Relaxed structures: P3121 Te(10-10) on P63/mmc MoTe2(0001)

4 cells of Te(10-10) on 10 of MoTe2(0001), with [0001] along [1-100]; the film is strained by +3.2% and −0.8% in the plane and −2.0% along its normal. The learned potential PET-MAD placed the film on the substrate, for up to three pairs of terminations. DFT then relaxed up to 6 Å on each side of the interface, with the rest of the substrate held and the rest of the film rigid, and the same atoms of each slab alone.

The strained slab of P3121 Te(10-10) alone (Te72), relaxed in r2SCAN+rVV10:
72
Lattice="0 6.1415 0 -17.7291 0 0 0 0 34.56" pbc="T T F"
Te -17.079 3.822 6.83
Te -12.646 3.823 6.831
Te -8.214 3.822 6.831
Te -3.782 3.822 6.832
Te -15.405 5.873 7.745
Te -10.972 5.875 7.744
Te -6.541 5.873 7.745
Te -2.108 5.874 7.745
Te -17.139 1.788 8.777
Te -12.708 1.788 8.777
Te -8.274 1.788 8.778
Te -3.843 1.788 8.778
Te -14.929 3.864 10.605
Te -10.497 3.864 10.605
Te -6.065 3.865 10.605
Te -1.632 3.864 10.605
Te -17.638 5.912 11.597
Te -13.206 5.912 11.597
Te -8.774 5.912 11.597
Te -4.341 5.912 11.597
Te -14.919 1.823 12.602
Te -10.487 1.823 12.602
Te -6.054 1.823 12.602
Te -1.622 1.823 12.602
Te -17.15 3.865 14.385
Te -12.718 3.865 14.385
Te -8.285 3.865 14.385
Te -3.853 3.865 14.385
Te -15.422 5.912 15.386
Te -10.99 5.912 15.386
Te -6.558 5.912 15.386
Te -2.125 5.912 15.386
Te -17.135 1.823 16.391
Te -12.703 1.823 16.391
Te -8.271 1.823 16.391
Te -3.838 1.823 16.391
Te -14.934 3.865 18.174
Te -10.502 3.865 18.174
Te -6.069 3.865 18.174
Te -1.637 3.865 18.174
Te -17.638 5.912 19.176
Te -13.206 5.912 19.176
Te -8.774 5.912 19.176
Te -4.341 5.912 19.176
Te -14.919 1.823 20.181
Te -10.487 1.823 20.181
Te -6.054 1.823 20.181
Te -1.622 1.823 20.181
Te -17.15 3.865 21.963
Te -12.718 3.865 21.963
Te -8.285 3.865 21.963
Te -3.853 3.865 21.963
Te -15.422 5.912 22.965
Te -10.99 5.912 22.965
Te -6.558 5.912 22.965
Te -2.125 5.912 22.965
Te -17.143 1.825 23.95
Te -12.71 1.825 23.95
Te -8.278 1.825 23.95
Te -3.846 1.825 23.95
Te -14.936 3.911 25.808
Te -10.504 3.911 25.808
Te -6.072 3.911 25.808
Te -1.639 3.911 25.808
Te -17.638 5.949 26.876
Te -13.206 5.949 26.876
Te -8.774 5.949 26.876
Te -4.341 5.949 26.876
Te -14.874 1.861 27.761
Te -10.442 1.861 27.761
Te -6.01 1.861 27.761
Te -1.577 1.861 27.761
